Relaxed structures: amorphous As31Te69

A learned potential made each cell by melting and quenching, and set its density. DFT then relaxed only the atoms.

A cell of the glass (As24Te54), relaxed in r2SCAN-D3:
78
Lattice="13.7567 0 0 0 13.7567 0 0 0 13.7567" pbc="T T T"
Te 12.203 8.122 0.125
Te 5.521 10.875 0.687
Te 5.725 0.969 0.771
Te 4.499 3.417 0.934
Te 7.696 9.098 1.089
Te 3.355 13.159 1.344
Te 0.518 5.766 1.507
Te 4.56 7.008 1.511
Te 0.947 2.139 1.676
Te 8.888 5.875 1.738
As 3.558 9.427 1.847
Te 0.533 11.818 1.816
Te 11.252 3.123 1.887
As 12.648 0.63 2.187
As 8.669 3.282 2.306
Te 10.83 11.449 2.328
Te 8.405 12.614 2.467
Te 0.638 8.116 2.93
Te 10.453 8.955 3.586
As 7.802 9.294 3.685
Te 4.476 4.075 3.78
Te 6.844 6.832 4.074
As 4.015 9.583 4.318
As 5.585 11.47 4.474
Te 11.982 3.918 4.556
Te 1.709 10.879 4.95
Te 8.578 0.605 4.973
Te 5.345 1.837 5.116
Te 3.557 13.166 5.156
Te 1.816 7.066 5.272
Te 11.139 13.369 5.433
Te 0.876 1.024 5.493
Te 1.721 3.976 5.483
Te 9.482 4.178 5.627
As 13.028 6.901 6.224
Te 5.532 7.457 6.444
Te 9.828 7.101 6.458
Te 12.681 10.564 6.628
As 6.632 10.783 6.652
As 11.644 1.441 7.302
Te 7.183 13.338 7.331
Te 13.451 4.626 7.461
Te 6.594 3.159 7.687
As 13.736 0.2 7.858
As 0.026 8.555 7.925
Te 10.272 9.874 7.89
Te 4.361 10.713 8.017
Te 7.671 6.831 8.153
As 4.067 3.227 8.478
As 3.423 0.815 8.707
As 10.016 1.295 9.152
Te 2.631 6.869 9.167
As 11.879 8.433 9.48
Te 1.137 1.802 9.591
As 9.878 4.883 9.704
Te 1.462 11.129 9.679
As 6.362 12.645 10.178
Te 7.676 3.587 10.33
As 5.544 10.246 10.308
Te 10.394 12.773 10.336
Te 11.556 2.977 10.465
Te 4.738 6.366 10.843
Te 0.395 6.508 10.789
As 12.866 10.303 10.847
Te 4.347 0.265 11.148
Te 4.414 3.51 11.088
Te 8.83 8.282 11.198
Te 3.325 10.412 11.676
As 10.012 6.059 11.912
Te 8.207 12.867 12.051
As 0.454 8.736 12.237
Te 10.456 9.983 12.819
As 7.917 5.295 13.024
As 0.272 12.629 13.092
As 1.895 0.758 13.364
Te 8.471 2.76 13.414
Te 2.607 6.305 13.414
Te 11.834 0.254 13.467

A cell of the glass (As24Te54), relaxed in r2SCAN-D3:
78
Lattice="13.7567 0 0 0 13.7567 0 0 0 13.7567" pbc="T T T"
As 2.427 13.687 0.014
As 6.098 5.935 0.335
As 11.142 10.372 0.29
Te 4.817 12.535 0.429
As 11.845 5.337 0.571
Te 8.646 0.137 1.119
Te 3.781 6.568 1.377
Te 13.156 1.767 1.791
Te 2.279 1.772 1.906
Te 5.586 1.663 1.985
As 7.498 9.704 2.134
As 11.082 12.057 2.142
Te 9.736 2.383 2.479
Te 10.974 7.546 2.524
Te 7.899 7.197 2.67
Te 0.721 5.204 2.762
Te 0.105 7.929 2.975
Te 7.079 3.701 3.09
Te 13.404 11.28 3.166
Te 5.294 9.912 3.527
Te 9.215 11.174 3.924
Te 4.665 6.015 4.061
Te 10.629 5.283 4.213
As 5.879 12.412 4.453
Te 3.453 13.408 4.84
Te 3.987 3.429 5.003
As 13.118 4.768 4.958
Te 13.474 1.071 5.179
Te 10.106 1.314 5.278
Te 2.138 10.177 5.522
As 12.288 12.441 5.593
As 13.155 7.085 5.9
Te 10.582 9.727 5.873
Te 7.367 1.228 6.046
Te 1.963 7.509 6.439
As 7.536 5.011 6.455
Te 7.983 8.609 6.676
As 5.785 11.399 6.719
Te 1.958 3.99 6.793
Te 5.574 6.71 7.131
Te 0.322 11.36 7.232
As 9.345 6.444 7.388
As 3.766 12.744 7.423
Te 7.759 12.666 7.825
Te 11.046 13.631 7.884
Te 13.33 1.463 8.064
Te 12.774 5.8 8.324
Te 4.732 1.218 8.48
Te 7.971 3.552 8.552
Te 3.646 4.692 9.005
Te 12.282 8.416 9.175
Te 4.898 8.951 9.368
Te 7.914 9.992 9.466
As 8.33 5.986 9.631
Te 2.223 7.952 9.758
As 2.562 0.899 10.007
As 10.463 5.407 10.745
Te 3.365 12.194 10.666
Te 1.516 4.145 10.833
Te 13.489 11.437 10.791
Te 9.382 1.435 11.058
Te 13.201 0.511 11.165
As 10.908 7.756 11.355
Te 5.351 4.719 11.714
As 5.562 13.492 11.787
As 10.451 11.554 11.944
As 4.865 9.566 11.986
Te 7.835 11.365 12.102
As 3.623 1.379 12.164
Te 2.679 8.246 12.532
As 10.958 0.168 12.686
As 3.168 3.761 12.838
Te 13.029 7.072 12.767
Te 6.854 8.228 13.024
Te 7.335 1.873 13.123
Te 13.026 3.116 13.073
Te 9.473 5.235 13.17
Te 13.618 11.212 13.649

A cell of the glass (As24Te53), relaxed in r2SCAN-D3:
77
Lattice="13.6916 0 0 0 13.6916 0 0 0 13.6916" pbc="T T T"
Te 9.895 11.29 0.3
Te 8.703 3.298 0.353
As 11.845 9.508 0.382
Te 1.194 13.115 0.45
Te 1.504 8.862 0.955
Te 10.561 5.888 1.105
Te 13.649 4.138 1.319
As 2.76 11.16 1.375
Te 5.203 1.372 1.688
As 5.583 12.383 1.701
Te 12.488 11.82 1.751
Te 5.505 9.436 2.177
As 2.014 2.906 2.369
Te 3.834 6.342 2.501
Te 11.339 8.162 2.619
As 7.882 8.384 2.563
As 8.678 2.516 2.83
Te 10.772 0.895 2.931
Te 6.319 5.296 2.987
Te 7.754 12.655 3.204
As 9.284 10.389 3.328
Te 9.831 4.729 3.637
As 2.019 11.521 3.711
As 12.274 2.833 3.87
As 2.52 4.661 4.037
Te 0.79 1.305 4.086
Te 0.348 6.11 4.275
As 4.301 12.443 4.297
As 5.114 10.11 4.711
As 2.733 9.387 4.786
Te 7.305 7.232 4.879
Te 12.787 10.146 5.207
As 8.936 9.53 5.669
Te 4.593 2.507 5.788
Te 12.102 12.797 5.855
Te 11.006 6.678 6.348
As 7.936 1.196 6.485
Te 11.899 2.463 6.532
As 3.252 13.014 6.511
Te 9.286 3.444 6.788
As 13.419 5.719 6.844
As 11.046 9.239 6.945
Te 7.589 11.344 7.005
Te 2.471 10.548 7.141
Te 2.231 3.253 7.164
As 5.916 1.856 7.919
Te 6.466 5.1 8.122
Te 4.082 6.513 8.201
Te 0.889 7.731 8.166
Te 5.123 12.981 8.32
Te 8.934 13.347 8.384
Te 5.225 9.11 8.463
Te 12.882 12.156 8.521
Te 7.939 8.453 9.073
Te 3.145 2.854 9.705
Te 13.233 0.906 9.793
Te 12.936 4.693 9.781
As 8.04 6.048 10.068
Te 2.253 0.26 10.171
Te 10.183 2.438 10.356
Te 11.504 9.603 10.403
As 0.138 6.999 10.632
Te 2.3 9.958 10.78
Te 6.631 1.86 11.313
Te 13.571 10.957 11.723
As 11.54 4.064 11.929
Te 2.206 6.031 11.94
Te 10.127 0.164 11.974
Te 10.45 7.621 12.156
Te 5.174 3.964 12.331
Te 6.717 6.281 12.315
As 3.188 8.33 12.712
Te 6.103 11.878 12.74
Te 7.806 9.656 12.81
Te 13.267 2.304 12.942
Te 3.594 0.871 13.146
As 7.913 0.808 13.37

A cell of the glass (As24Te54), relaxed in r2SCAN-D3:
78
Lattice="13.7567 0 0 0 13.7567 0 0 0 13.7567" pbc="T T T"
Te 4.848 8.26 0.039
As 12.63 5.225 0.063
Te 7.662 12.906 0.12
Te 13.679 12.991 0.122
Te 12.316 1.653 0.193
As 3.634 11.966 0.685
Te 12.079 7.699 0.831
Te 8.055 6.33 0.942
Te 2.493 1.94 1.403
Te 8.229 3.603 1.604
Te 4.379 5.549 1.924
Te 9.245 0.378 2.181
As 4.797 2.932 2.281
As 1.751 5.498 2.327
Te 5.608 12.115 2.372
Te 13.298 2.542 2.656
Te 1.417 8.021 3.087
Te 9.869 7.999 3.234
Te 11.936 12.492 3.285
Te 10.784 3.154 3.777
Te 4.184 8.371 3.771
Te 7.443 9.208 3.943
Te 0.693 12.438 4.4
Te 4.053 11.086 4.516
Te 2.584 2.769 4.621
Te 7.979 13.497 4.602
Te 11.668 5.542 4.935
Te 11.824 8.918 5.052
Te 10.524 11.372 5.391
As 8.323 2.101 5.801
Te 8.266 5.612 5.917
Te 2.294 5.099 6.049
As 5.587 5.374 6.302
As 7.287 8.775 6.552
Te 0.203 0.238 6.717
Te 3 0.928 6.686
Te 13.411 4.516 6.882
As 5.033 7.752 6.93
Te 6.476 11.242 7.123
Te 10.203 0.818 7.17
Te 6.14 1.7 7.325
Te 2.542 9.938 7.437
Te 13.184 7.555 8.016
Te 13.565 10.521 8.013
Te 9.485 5.901 8.401
Te 5.754 4.216 8.628
Te 10.206 10.187 8.659
As 11.01 2.719 8.816
Te 2.003 7.05 8.963
As 8.582 8.133 9.349
As 4.151 10.557 9.407
Te 3.866 13.202 9.384
Te 7.989 11.696 9.511
Te 5.487 7.397 9.727
As 11.686 12.856 9.672
Te 13.012 1.394 9.913
Te 1.55 4.409 10.08
Te 8.95 2.423 10.389
As 13.519 11.487 10.53
Te 11.959 5.134 11.253
Te 5.973 13.572 11.317
As 2.801 9.983 11.425
Te 3.921 3.859 11.523
As 12.266 9.6 11.511
As 3.484 7.594 11.612
As 9.586 7.612 11.564
Te 10.126 13.035 11.809
Te 1.894 13.465 11.83
As 8.015 5.77 12.111
As 9.802 4.012 12.308
As 4.817 10.667 12.713
As 1.716 3.333 12.905
Te 8.504 9.587 12.912
As 10.851 10.85 13.147
As 4.062 0.341 13.261
Te 0.377 9.193 13.417
As 1.307 5.685 13.618
Te 6.117 2.657 13.75

A cell of the glass (As26Te57), relaxed in r2SCAN-D3:
83
Lattice="14.036 0 0 0 14.036 0 0 0 14.036" pbc="T T T"
Te 9.762 6.389 0.324
As 13.027 7.004 0.294
Te 4.297 13.204 0.464
Te 12.271 13.474 0.497
As 10.856 3.932 0.556
Te 1.555 7.478 0.6
Te 11.196 9.68 0.752
As 2.548 1.105 1.011
As 0.575 12.349 1.127
Te 5.282 9.19 1.275
As 5.249 5.38 1.44
As 8.968 11.125 1.409
As 6.226 3.092 1.645
As 2.949 4.457 1.708
Te 13.927 2.604 2.231
Te 7.73 9.03 2.48
Te 13.539 10.622 2.854
Te 7.149 13.504 2.949
Te 9.986 1.447 3.012
Te 3.905 2.285 2.968
As 11.723 13.426 3.113
Te 4.475 12.61 3.257
Te 12.569 4.607 3.721
Te 5.302 6.043 4.04
Te 13.862 0.62 4.127
Te 0.775 7.142 4.308
Te 10.635 8.363 4.304
Te 2.821 8.992 4.356
Te 1.477 11.418 4.687
Te 6.636 3.823 4.969
Te 8.669 12.388 5.082
As 9.099 4.648 5.471
Te 9.441 1.91 5.701
As 13.223 3.439 5.961
Te 1.849 3.926 6.049
Te 11.744 10.391 6.007
Te 8.639 7.857 6.112
Te 7.074 10.382 6.058
Te 4.204 12.348 6.702
Te 2.786 0.756 6.8
As 1.056 6.32 6.834
As 12.654 5.664 6.958
Te 4.352 8.754 7.296
Te 4.47 6.023 7.369
Te 12.924 12.985 7.428
As 5.154 1.57 7.752
Te 9.157 4.569 8.123
Te 12.045 9.016 8.407
Te 0.772 9.249 8.521
Te 10.351 13.658 8.648
As 5.753 13.359 8.652
Te 12.354 2.451 8.976
Te 7.282 6.427 9.106
Te 8.833 11.437 9.189
As 1.704 2.552 9.307
Te 0.643 11.979 9.273
As 12.637 5.034 9.392
Te 5.77 9.468 9.673
Te 7.984 1.7 9.784
Te 4.288 2.951 9.803
Te 1.17 5.04 10.1
As 3.554 10.731 10.407
Te 9.239 8.036 10.505
Te 4.269 13.21 10.886
Te 1.272 0.737 11.294
Te 12.587 1.472 11.579
As 9.326 12.393 11.59
As 7.502 0.028 11.71
As 10.605 6.242 11.774
As 12.695 7.597 11.92
Te 4.168 6.327 11.962
Te 11.529 9.98 12.019
As 2.103 7.945 12.112
As 9.605 3.082 12.586
Te 6.047 8.214 12.816
As 3.211 10.082 12.79
Te 0.781 11.165 12.824
Te 5.415 2.519 13.213
Te 7.636 11.089 13.195
Te 7.556 4.703 13.343
Te 13.149 4.492 13.4
As 2.882 3.159 13.6
Te 8.816 0.972 13.86

A cell of the glass (As24Te54), relaxed in r2SCAN-D3:
78
Lattice="13.7567 0 0 0 13.7567 0 0 0 13.7567" pbc="T T T"
As 0.869 12.262 0.379
Te 0.756 1.131 0.524
As 9.508 3.336 0.706
Te 11.791 4.499 1.18
Te 8.404 0.015 1.262
Te 6 7.713 1.386
Te 10.249 6.793 1.502
As 4.231 12.766 1.463
Te 11.204 12.423 2.139
Te 2.898 1.161 2.322
Te 6.186 3.081 2.42
Te 7.622 9.635 2.439
Te 1.271 4.472 2.48
Te 12.077 8.488 2.68
As 9.16 2.066 2.834
Te 3.363 10.65 2.785
Te 0.034 11.495 2.764
Te 6.086 13.383 3.303
Te 11.691 1.244 3.438
Te 2.425 6.719 3.678
Te 5.318 5.647 4.141
Te 8.136 5.029 4.191
Te 5.706 10.458 4.476
Te 9.761 11.718 4.893
As 0.533 3.751 4.953
Te 11.686 3.826 5.089
As 11.657 7.386 5.125
As 3.505 13.607 5.107
Te 0.879 0.017 5.559
Te 9.043 7.377 5.552
Te 4.949 7.952 5.781
As 0.912 6.073 5.858
Te 0.836 9.535 5.938
Te 7.924 0.712 6.021
Te 3.803 2.358 5.979
As 12.018 9.437 6.507
Te 11.342 13.488 6.694
Te 8.104 10.564 6.829
Te 3.79 11.764 7.137
Te 6.228 2.506 7.304
As 1.148 11.792 7.309
Te 2.515 5.168 7.668
As 7.588 12.878 8.094
Te 13.403 1.98 8.293
As 12.362 4.433 8.267
Te 6.481 6.148 8.258
Te 9.774 3.921 8.397
Te 12.31 8.21 8.822
As 9.81 7.346 8.875
Te 10.092 12.801 9.085
Te 2.501 7.517 9.238
Te 6.206 8.74 9.243
Te 3.152 0.456 9.464
As 8.693 9.329 9.969
As 3.819 2.73 10.6
Te 13.263 12.691 10.598
Te 6.778 4.88 10.742
Te 2.317 10.395 10.747
Te 12.7 5.221 10.926
Te 12.759 1.675 11.033
As 9.327 4.232 10.979
As 10.271 6.489 11.157
Te 6.751 0.981 11.283
As 3.262 6.172 11.443
As 3.251 12.736 11.604
Te 1.725 4.008 11.681
Te 5.883 12.11 11.765
As 8.463 8.123 12.104
Te 9.046 11.766 12.382
Te 5.395 8.722 12.576
As 4.755 1.864 12.724
Te 12.359 9.405 12.896
As 12.381 12.021 13.002
Te 10.302 1.217 13.151
As 2.927 9.607 13.249
Te 1.788 7.253 13.317
As 9.733 9.57 13.611
Te 5.59 4.193 13.699
